Relaxed surfaces of BaAg2GeS4 (I-42m)

Miller indices refer to the conventional cell with roughly a = 6.9 Å, c = 8.1 Å. A slab's termination, or an adsorbate's site, needn't be the most stable one. Unless it was free, the lattice is the bulk crystal's, which may come from another functional.

A (001) slab with Ag8Ge2S8 beyond the crystal's formula (16 Ag, 4 Ba, 6 Ge and 24 S atoms), relaxed in r2SCAN:
50
Lattice="6.83 0 0 0 13.6599 0 0 0 27.9981" pbc="T T F"
S 5.52 1.423 8.58
Ag 0 3.415 8.628
S 1.31 5.407 8.58
S 5.596 8.163 8.587
S 1.234 12.327 8.587
Ag 0 10.245 8.849
Ge 6.764 0.037 9.787
Ge 0.066 6.793 9.787
Ag 3.59 8.325 9.949
Ag 3.239 12.165 9.949
Ba 3.415 3.415 10.066
S 1.393 8.12 11.042
S 5.436 12.369 11.042
S 1.242 1.252 11.166
S 5.588 5.577 11.166
Ag 0 3.415 11.648
Ag 0 10.245 11.772
Ag 3.366 0.023 12.42
Ag 3.464 6.807 12.42
S 4.705 2.123 12.741
S 2.125 4.707 12.741
S 4.752 8.949 12.785
S 2.078 11.541 12.785
Ge 3.415 3.415 13.999
Ba 0 6.864 13.999
Ge 3.415 10.245 13.999
Ba 0 13.626 13.999
S 2.078 8.949 15.213
S 4.752 11.541 15.213
S 2.125 2.123 15.257
S 4.705 4.707 15.257
Ag 3.464 0.023 15.578
Ag 3.366 6.807 15.578
Ag 0 10.245 16.226
Ag 0 3.415 16.35
S 5.588 1.252 16.832
S 1.242 5.577 16.832
S 5.436 8.12 16.956
S 1.393 12.369 16.956
Ba 3.415 3.415 17.932
Ag 3.239 8.325 18.049
Ag 3.59 12.165 18.049
Ge 0.066 0.037 18.211
Ge 6.764 6.793 18.211
Ag 0 10.245 19.149
S 1.31 1.423 19.418
Ag 0 3.415 19.37
S 5.52 5.407 19.418
S 1.234 8.163 19.411
S 5.596 12.327 19.411

A (001) slab (6 Ag, 3 Ba, 3 Ge and 12 S atoms), relaxed in r2SCAN:
24
Lattice="6.83 0 0 0 6.83 0 0 0 27.9981" pbc="T T F"
S 1.264 1.399 8.633
S 5.566 5.431 8.633
Ag 0 3.415 8.739
Ge 0 0 9.806
Ba 3.415 3.415 10.072
S 5.524 1.248 11.148
S 1.306 5.582 11.148
Ag 0 3.415 11.8
Ag 3.415 0 11.953
S 2.113 2.13 12.743
S 4.716 4.7 12.743
Ba 0 0 13.999
Ge 3.415 3.415 13.999
S 4.716 2.13 15.255
S 2.113 4.7 15.255
Ag 3.415 0 16.045
Ag 0 3.415 16.198
S 1.306 1.248 16.851
S 5.524 5.582 16.851
Ba 3.415 3.415 17.926
Ge 0 0 18.192
Ag 0 3.415 19.259
S 5.566 1.399 19.365
S 1.264 5.431 19.365

A (001) slab with Ag12Ge4S18 beyond the crystal's formula (16 Ag, 2 Ba, 6 Ge and 26 S atoms), relaxed in r2SCAN:
50
Lattice="6.83 0 0 0 13.6599 0 0 0 29.5374" pbc="T T F"
S 1.234 8.917 8.499
S 2.407 10.548 8.955
S 2.049 4.405 9.23
Ag 2.289 6.811 9.223
S 4.766 1.996 9.496
Ag 6.81 3.244 9.618
S 4.557 7.887 10.279
Ge 3.371 3.304 10.65
Ag 0.064 8.436 10.673
Ge 3.536 9.828 10.737
Ag 4.822 13.611 10.777
S 4.721 11.387 11.751
S 4.645 4.706 11.866
S 2.062 2.093 11.974
Ag 3.216 6.741 12.108
S 2.064 8.935 12.211
Ag 6.813 3.468 12.469
Ag 6.764 10.314 13.08
Ag 3.291 0.082 13.223
S 1.381 5.579 13.385
S 5.491 1.259 13.475
S 1.301 12.312 13.62
S 5.606 8.223 13.734
Ba 3.418 3.457 14.619
Ge 6.787 0 14.769
Ge 0.133 6.83 14.769
Ba 3.418 10.203 14.919
S 5.606 5.437 15.803
S 1.301 1.348 15.917
S 5.491 12.401 16.062
S 1.381 8.08 16.153
Ag 3.291 13.578 16.314
Ag 6.764 3.346 16.457
Ag 6.813 10.192 17.068
S 2.064 4.725 17.326
Ag 3.216 6.919 17.43
S 2.062 11.567 17.563
S 4.645 8.954 17.671
S 4.721 2.273 17.786
Ag 4.822 0.049 18.76
Ge 3.536 3.832 18.8
Ag 0.064 5.224 18.865
Ge 3.371 10.356 18.888
S 4.557 5.773 19.258
Ag 6.81 10.416 19.919
S 4.766 11.664 20.041
Ag 2.289 6.849 20.314
S 2.049 9.255 20.308
S 2.407 3.112 20.582
S 1.234 4.743 21.038

A (001) slab with Ag12Ge4S18 beyond the crystal's formula (16 Ag, 2 Ba, 6 Ge and 26 S atoms), relaxed in r2SCAN:
50
Lattice="6.83 0 0 0 13.6599 0 0 0 29.5374" pbc="T T F"
S 0.999 8.824 8.809
S 2.129 10.504 9.128
S 2.104 4.345 9.238
Ag 2.234 6.759 9.38
S 4.811 1.941 9.485
Ag 0.041 3.167 9.611
S 4.491 7.913 10.139
Ge 3.439 3.256 10.659
Ge 3.469 9.788 10.782
Ag 4.837 13.552 10.755
Ag 6.774 8.323 11.055
S 4.71 11.345 11.75
S 4.72 4.654 11.866
S 2.126 2.05 11.989
Ag 3.27 6.678 12.163
S 2.11 8.908 12.344
Ag 0.041 3.41 12.463
Ag 3.348 0.047 13.234
Ag 6.766 10.336 13.156
S 1.373 5.506 13.429
S 5.538 1.239 13.465
S 5.642 8.112 13.563
S 1.342 12.298 13.641
Ba 3.486 3.45 14.611
Ge 0.006 0 14.769
Ge 0.18 6.83 14.769
Ba 3.486 10.21 14.926
S 1.342 1.362 15.896
S 5.642 5.548 15.974
S 1.373 8.154 16.108
S 5.538 12.421 16.072
Ag 3.348 13.613 16.304
Ag 6.766 3.324 16.381
Ag 0.041 10.25 17.074
S 2.11 4.752 17.194
Ag 3.27 6.982 17.374
S 2.126 11.609 17.548
S 4.72 9.006 17.672
S 4.71 2.315 17.787
Ag 6.774 5.337 18.483
Ag 4.837 0.107 18.783
Ge 3.469 3.872 18.756
Ge 3.439 10.404 18.878
S 4.491 5.747 19.399
Ag 0.041 10.493 19.926
S 4.811 11.719 20.052
Ag 2.234 6.901 20.158
S 2.104 9.315 20.299
S 2.129 3.156 20.41
S 0.999 4.836 20.729

A (001) slab with Ag12Ge4S18 beyond the crystal's formula (16 Ag, 2 Ba, 6 Ge and 26 S atoms, net moment 1.7 μB), relaxed in r2SCAN:
50
Lattice="6.83 0 0 0 13.6599 0 0 0 29.5374" pbc="T T F"
S 0.991 8.829 8.84
S 2.088 10.524 9.156
S 2.106 4.363 9.262
S 4.813 1.952 9.491
Ag 2.253 6.774 9.453
Ag 0.043 3.18 9.63
S 4.519 7.967 10.061
Ge 3.442 3.263 10.672
Ge 3.476 9.797 10.776
Ag 4.84 13.563 10.761
Ag 6.761 8.315 11.09
S 4.706 11.355 11.756
S 4.731 4.645 11.889
S 2.125 2.045 11.989
Ag 3.331 6.691 12.212
S 2.116 8.904 12.333
Ag 0.048 3.404 12.492
Ag 3.345 0.044 13.238
Ag 6.754 10.337 13.179
S 1.361 5.509 13.429
S 5.533 1.24 13.468
S 5.627 8.11 13.557
S 1.332 12.3 13.636
Ba 3.468 3.447 14.614
Ge 0.002 0 14.769
Ge 0.175 6.83 14.769
Ba 3.468 10.213 14.923
S 1.332 1.36 15.901
S 5.627 5.55 15.98
S 1.361 8.151 16.108
S 5.533 12.42 16.069
Ag 3.345 13.616 16.3
Ag 6.754 3.323 16.358
Ag 0.048 10.256 17.045
S 2.116 4.756 17.205
Ag 3.331 6.969 17.325
S 2.125 11.615 17.548
S 4.731 9.015 17.648
S 4.706 2.305 17.781
Ag 6.761 5.345 18.447
Ag 4.84 0.097 18.777
Ge 3.476 3.863 18.762
Ge 3.442 10.397 18.866
S 4.519 5.693 19.476
Ag 0.043 10.48 19.907
S 4.813 11.708 20.046
Ag 2.253 6.886 20.085
S 2.106 9.297 20.276
S 2.088 3.136 20.382
S 0.991 4.83 20.697

A (001) slab with Ag10Ge4S14 beyond the crystal's formula (14 Ag, 2 Ba, 6 Ge and 22 S atoms), relaxed in r2SCAN:
44
Lattice="6.83 0 0 0 13.6599 0 0 0 27.9981" pbc="T T F"
S 5.931 8.264 8.405
S 1.295 12.495 8.653
S 5.418 1.299 8.795
Ag 0.335 10.301 8.824
Ag 3.413 13.626 8.963
Ge 0.008 0.053 9.988
Ge 6.574 7.272 10.138
Ag 5.286 3.296 10.183
S 5.587 5.578 11.083
S 1.371 1.322 11.224
S 1.346 8.136 11.295
S 5.582 12.356 11.257
Ag 0.103 10.302 11.823
Ag 3.433 13.612 11.815
Ag 3.509 6.866 12.226
Ag 0.232 3.326 12.505
S 4.831 2.153 12.71
S 2.226 4.776 12.835
S 4.798 8.953 12.767
S 2.169 11.558 12.775
Ba 0.067 13.607 13.945
Ge 3.53 3.415 13.999
Ge 3.477 10.245 13.999
Ba 0.067 6.883 14.053
S 2.226 2.054 15.163
S 2.169 8.932 15.223
S 4.798 11.537 15.231
S 4.831 4.677 15.288
Ag 0.232 3.504 15.493
Ag 3.509 13.624 15.772
Ag 3.433 6.878 16.183
Ag 0.103 10.188 16.175
S 5.582 8.134 16.741
S 1.346 12.354 16.703
S 1.371 5.508 16.774
S 5.587 1.252 16.915
Ag 5.286 3.534 17.816
Ge 6.574 13.218 17.86
Ge 0.008 6.777 18.01
Ag 3.413 6.863 19.035
S 5.418 5.531 19.203
Ag 0.335 10.189 19.174
S 1.295 7.995 19.345
S 5.931 12.226 19.593

A (001) slab with Ag6Ge2S8 beyond the crystal's formula (8 Ag, 1 Ba, 3 Ge and 12 S atoms), relaxed in r2SCAN:
24
Lattice="6.83 0 0 0 6.83 0 0 0 27.9981" pbc="T T F"
S 1.327 1.327 8.886
S 5.503 5.503 8.886
Ag 3.415 0 9.165
Ag 0 3.415 9.165
Ge 0 0 10.056
S 5.503 1.327 11.293
S 1.327 5.503 11.293
Ag 3.415 0 12.048
Ag 0 3.415 12.048
S 2.104 2.104 12.774
S 4.726 4.726 12.774
Ba 0 0 13.999
Ge 3.415 3.415 13.999
S 4.726 2.104 15.224
S 2.104 4.726 15.224
Ag 3.415 0 15.95
Ag 0 3.415 15.95
S 1.327 1.327 16.705
S 5.503 5.503 16.705
Ge 0 0 17.942
Ag 3.415 0 18.833
Ag 0 3.415 18.833
S 5.503 1.327 19.112
S 1.327 5.503 19.112

A (001) slab with Ag2S4 beyond the crystal's formula (14 Ag, 6 Ba, 6 Ge and 28 S atoms), relaxed in r2SCAN:
54
Lattice="6.83 0 0 0 13.6599 0 0 0 29.5374" pbc="T T F"
S 0.722 0.726 8.044
S 6.108 12.934 8.044
Ag 3.415 0 8.888
Ag 6.816 3.008 9.171
Ag 0.014 10.651 9.171
S 4.519 2.128 9.33
S 2.311 11.532 9.33
S 1.799 4.614 9.366
S 5.031 9.046 9.366
Ge 3.218 3.43 10.571
Ge 3.612 10.23 10.571
Ba 0 6.83 10.77
Ba 0 0 10.953
S 4.606 4.73 11.774
S 2.223 8.93 11.774
S 2.093 2.17 12.033
S 4.737 11.49 12.033
Ag 6.721 3.444 12.348
Ag 0.109 10.216 12.348
Ag 3.415 6.83 12.83
Ag 3.415 0 12.949
S 1.275 5.546 13.484
S 5.555 8.114 13.484
S 5.509 1.321 13.558
S 1.321 12.339 13.558
Ge 0 0 14.769
Ba 3.415 3.47 14.769
Ge 0 6.83 14.769
Ba 3.415 10.19 14.769
S 1.321 1.321 15.979
S 5.509 12.339 15.979
S 5.555 5.546 16.053
S 1.275 8.114 16.053
Ag 3.415 0 16.588
Ag 3.415 6.83 16.707
Ag 0.109 3.444 17.189
Ag 6.721 10.216 17.189
S 4.737 2.17 17.505
S 2.093 11.49 17.505
S 2.223 4.73 17.764
S 4.606 8.93 17.764
Ba 0 0 18.584
Ba 0 6.83 18.767
Ge 3.612 3.43 18.966
Ge 3.218 10.23 18.966
S 2.311 2.128 20.207
S 5.031 4.614 20.171
S 1.799 9.046 20.171
S 4.519 11.532 20.207
Ag 0.014 3.008 20.367
Ag 6.816 10.651 20.367
Ag 3.415 0 20.649
S 6.108 0.726 21.494
S 0.722 12.934 21.494

A (001) slab with Ag6Ge2S12 beyond the crystal's formula (14 Ag, 4 Ba, 6 Ge and 28 S atoms), relaxed in r2SCAN:
52
Lattice="6.83 0 0 0 13.6599 0 0 0 29.5374" pbc="T T F"
S 0.722 0.707 8.027
S 6.108 12.953 8.027
Ag 3.415 0 9.025
Ag 0.003 2.938 9.18
Ag 6.827 10.722 9.18
S 4.561 2.092 9.412
S 2.269 11.568 9.412
S 1.812 4.485 9.562
S 5.018 9.175 9.562
Ge 3.296 3.335 10.77
Ge 3.534 10.325 10.77
Ba 0 0 11.039
Ag 0.126 4.708 11.367
Ag 6.704 8.952 11.367
S 4.584 4.708 11.95
S 2.246 8.952 11.95
S 2.138 2.049 12.153
S 4.692 11.61 12.153
Ag 3.415 6.83 12.872
Ag 3.415 0 12.972
S 5.519 1.313 13.543
S 1.31 5.575 13.48
S 5.52 8.085 13.48
S 1.311 12.347 13.543
Ge 0 0 14.769
Ba 3.415 3.453 14.769
Ge 0 6.83 14.769
Ba 3.415 10.207 14.769
S 1.311 1.313 15.994
S 5.519 12.347 15.994
S 5.52 5.575 16.058
S 1.31 8.085 16.058
Ag 3.415 0 16.566
Ag 3.415 6.83 16.665
S 4.692 2.049 17.384
S 2.138 11.61 17.384
S 2.246 4.708 17.588
S 4.584 8.952 17.588
Ag 6.704 4.708 18.17
Ag 0.126 8.952 18.17
Ba 0 0 18.498
Ge 3.534 3.335 18.767
Ge 3.296 10.325 18.767
S 5.018 4.485 19.975
S 1.812 9.175 19.975
S 2.269 2.092 20.126
S 4.561 11.568 20.126
Ag 6.827 2.938 20.357
Ag 0.003 10.722 20.357
Ag 3.415 0 20.513
S 6.108 0.707 21.511
S 0.722 12.953 21.511

A (001) slab with BaGeS6 beyond the crystal's formula (10 Ag, 6 Ba, 6 Ge and 26 S atoms), relaxed in r2SCAN:
48
Lattice="6.83 0 0 0 13.6599 0 0 0 29.5374" pbc="T T F"
S 1.364 8.85 8.596
S 1.912 10.702 9.238
S 2.239 4.853 9.403
Ag 3.323 7 9.407
S 4.752 2.053 9.488
S 4.887 8.808 9.653
Ge 3.492 3.428 10.553
Ba 6.722 0.112 10.745
Ba 0.094 6.791 10.824
Ge 3.454 10.025 10.763
S 2.086 2.186 11.871
S 4.586 11.595 11.87
S 4.731 4.658 12.015
S 2.181 8.898 12.226
Ag 3.476 6.758 12.43
Ag 3.315 0.061 12.463
Ag 0.013 3.393 12.797
Ag 6.766 10.26 12.901
S 5.503 1.264 13.469
S 1.307 5.515 13.515
S 5.551 8.126 13.518
S 1.225 12.37 13.481
Ba 3.41 3.367 14.704
Ge 6.779 0 14.769
Ge 0.028 6.83 14.769
Ba 3.41 10.293 14.834
S 5.551 5.534 16.019
S 1.307 8.145 16.022
S 1.225 1.29 16.056
S 5.503 12.396 16.069
Ag 6.766 3.4 16.636
Ag 0.013 10.267 16.74
Ag 3.476 6.902 17.108
Ag 3.315 13.599 17.074
S 2.181 4.762 17.311
S 4.731 9.002 17.523
S 4.586 2.065 17.667
S 2.086 11.474 17.666
Ba 0.094 6.869 18.713
Ge 3.454 3.635 18.774
Ba 6.722 13.548 18.792
Ge 3.492 10.232 18.984
S 4.887 4.852 19.885
S 4.752 11.607 20.049
Ag 3.323 6.66 20.131
S 2.239 8.807 20.134
S 1.912 2.958 20.299
S 1.364 4.809 20.941

A (001) slab with BaGeS6 beyond the crystal's formula (10 Ag, 6 Ba, 6 Ge and 26 S atoms), relaxed in r2SCAN:
48
Lattice="6.83 0 0 0 13.6599 0 0 0 29.5374" pbc="T T F"
S 1.369 8.849 8.58
S 1.914 10.695 9.232
S 2.249 4.853 9.408
Ag 3.336 7 9.402
S 4.728 2.028 9.501
S 4.896 8.816 9.653
Ge 3.49 3.426 10.565
Ba 6.721 0.107 10.743
Ba 0.096 6.789 10.818
Ge 3.456 10.024 10.762
S 2.079 2.192 11.887
S 4.574 11.601 11.874
S 4.735 4.654 12.022
S 2.188 8.888 12.222
Ag 3.308 0.062 12.385
Ag 3.478 6.751 12.418
Ag 0.008 3.391 12.884
Ag 6.778 10.253 13.01
S 5.5 1.263 13.465
S 1.309 5.514 13.516
S 5.552 8.125 13.522
S 1.217 12.371 13.48
Ba 3.41 3.363 14.71
Ge 6.771 0 14.769
Ge 0.033 6.83 14.769
Ba 3.41 10.297 14.827
S 5.552 5.535 16.015
S 1.309 8.146 16.022
S 1.217 1.289 16.058
S 5.5 12.397 16.073
Ag 6.778 3.407 16.527
Ag 0.008 10.269 16.654
Ag 3.478 6.909 17.119
Ag 3.308 13.598 17.152
S 2.188 4.772 17.315
S 4.735 9.006 17.515
S 2.079 11.468 17.65
S 4.574 2.059 17.664
Ba 0.096 6.871 18.72
Ge 3.456 3.636 18.775
Ba 6.721 13.553 18.794
Ge 3.49 10.234 18.972
S 4.896 4.844 19.884
S 4.728 11.632 20.036
Ag 3.336 6.66 20.135
S 2.249 8.807 20.129
S 1.914 2.965 20.305
S 1.369 4.811 20.957

A (001) slab with BaGeS6 beyond the crystal's formula (10 Ag, 6 Ba, 6 Ge and 26 S atoms), relaxed in r2SCAN:
48
Lattice="6.83 0 0 0 13.6599 0 0 0 29.5374" pbc="T T F"
S 4.76 2.009 9.455
S 2.14 4.728 9.479
S 4.631 8.734 9.498
Ag 3.41 6.711 9.587
S 2.233 11.533 9.627
S 0.4 10.612 9.665
Ge 3.501 3.33 10.566
Ba 6.78 0.014 10.731
Ba 0.084 6.845 10.822
Ge 3.505 10.079 10.823
S 2.137 2.128 11.936
S 4.779 4.655 11.933
S 4.691 11.488 12.076
S 2.2 8.912 12.199
Ag 0.049 10.259 12.248
Ag 0.046 3.39 12.502
Ag 3.556 6.751 12.725
Ag 3.349 0.003 12.794
S 5.536 1.228 13.444
S 1.35 5.545 13.478
S 5.622 8.145 13.507
S 1.284 12.333 13.526
Ba 3.461 3.389 14.654
Ge 6.829 0 14.769
Ge 0.084 6.83 14.769
Ba 3.461 10.271 14.884
S 1.284 1.327 16.012
S 5.622 5.515 16.03
S 1.35 8.115 16.059
S 5.536 12.432 16.093
Ag 3.349 13.657 16.744
Ag 3.556 6.909 16.813
Ag 0.046 10.27 17.036
Ag 0.049 3.401 17.289
S 2.2 4.748 17.338
S 4.691 2.172 17.461
S 4.779 9.005 17.604
S 2.137 11.532 17.601
Ge 3.505 3.581 18.714
Ba 0.084 6.815 18.716
Ba 6.78 13.645 18.807
Ge 3.501 10.33 18.972
S 2.233 2.127 19.91
S 0.4 3.048 19.872
Ag 3.41 6.949 19.95
S 4.631 4.926 20.04
S 2.14 8.932 20.059
S 4.76 11.651 20.082

A (001) slab with Ag4S6 beyond the crystal's formula (12 Ag, 4 Ba, 4 Ge and 22 S atoms), relaxed in r2SCAN:
42
Lattice="6.83 0 0 0 13.6599 0 0 0 30.5248" pbc="T T F"
S 6.778 6.877 9.36
S 5.491 5.713 10.505
S 1.226 8.037 10.525
Ag 3.362 6.88 10.849
Ag 6.572 3.568 11.534
Ag 0.14 10.125 11.628
S 1.986 4.518 11.76
S 4.72 1.947 11.932
S 4.728 9.178 11.918
Ag 3.357 13.655 11.863
S 2.015 11.706 12.088
Ge 3.304 3.333 13.026
Ba 6.766 6.855 13.177
Ge 3.41 10.328 13.226
Ba 6.737 13.62 13.538
S 4.6 4.658 14.282
S 2.088 2.041 14.399
S 2.078 9.016 14.446
S 4.63 11.573 14.626
Ag 6.766 3.417 14.914
Ag 6.768 10.22 15.148
Ag 3.353 6.855 15.377
Ag 3.351 13.658 15.611
S 1.215 5.502 15.899
S 5.503 1.374 16.125
S 5.493 8.059 16.079
S 1.185 12.417 16.243
Ba 3.322 3.455 16.986
Ge 6.825 6.746 17.299
Ba 3.351 10.22 17.348
Ge 6.719 0.082 17.499
S 5.43 5.369 18.437
S 1.305 1.468 18.593
S 1.313 7.897 18.606
Ag 6.772 3.42 18.661
S 5.401 12.557 18.764
Ag 3.554 6.95 18.897
Ag 3.157 13.507 18.99
Ag 6.777 10.195 19.676
S 4.641 9.038 20
S 2.076 11.362 20.019
S 3.363 10.198 21.165

A (001) slab with S4 beyond the crystal's formula (12 Ag, 6 Ba, 6 Ge and 28 S atoms, net moment 1.3 μB), relaxed in r2SCAN:
52
Lattice="6.83 0 0 0 13.6599 0 0 0 29.5374" pbc="T T F"
S 0.746 0.429 7.806
S 6.17 12.68 7.946
Ag 3.156 0.016 9.001
Ag 0.03 10.541 9.298
S 4.431 2.005 9.382
S 5.009 8.993 9.409
S 2.278 11.455 9.362
S 1.411 4.146 9.851
Ge 3.621 10.209 10.617
Ge 3.187 3.217 10.729
Ba 6.762 0.213 10.799
Ba 0.006 6.755 10.791
S 4.601 4.614 11.839
S 2.246 8.903 11.821
S 4.795 11.523 11.997
Ag 0.056 3.488 12.133
S 2.176 1.992 12.324
Ag 0.133 10.215 12.335
Ag 3.449 6.755 12.832
Ag 3.527 13.598 13.196
S 5.576 8.075 13.447
S 1.303 5.528 13.514
S 1.345 12.357 13.478
S 5.58 1.339 13.578
Ba 3.467 10.162 14.72
Ge 0.082 0 14.769
Ba 3.467 3.498 14.818
Ge 0.028 6.83 14.769
S 1.303 8.132 16.024
S 5.58 12.321 15.959
S 1.345 1.303 16.06
S 5.576 5.585 16.09
Ag 3.527 0.062 16.342
Ag 3.449 6.905 16.705
Ag 0.133 3.445 17.203
S 2.176 11.668 17.213
Ag 0.056 10.172 17.404
S 4.795 2.137 17.54
S 2.246 4.757 17.716
S 4.601 9.046 17.698
Ba 0.006 6.905 18.746
Ba 6.762 13.447 18.738
Ge 3.187 10.443 18.808
Ge 3.621 3.451 18.92
S 1.411 9.514 19.687
S 5.009 4.667 20.128
S 2.278 2.204 20.175
Ag 0.03 3.119 20.239
S 4.431 11.655 20.155
Ag 3.156 13.644 20.536
S 6.17 0.98 21.592
S 0.746 13.231 21.731
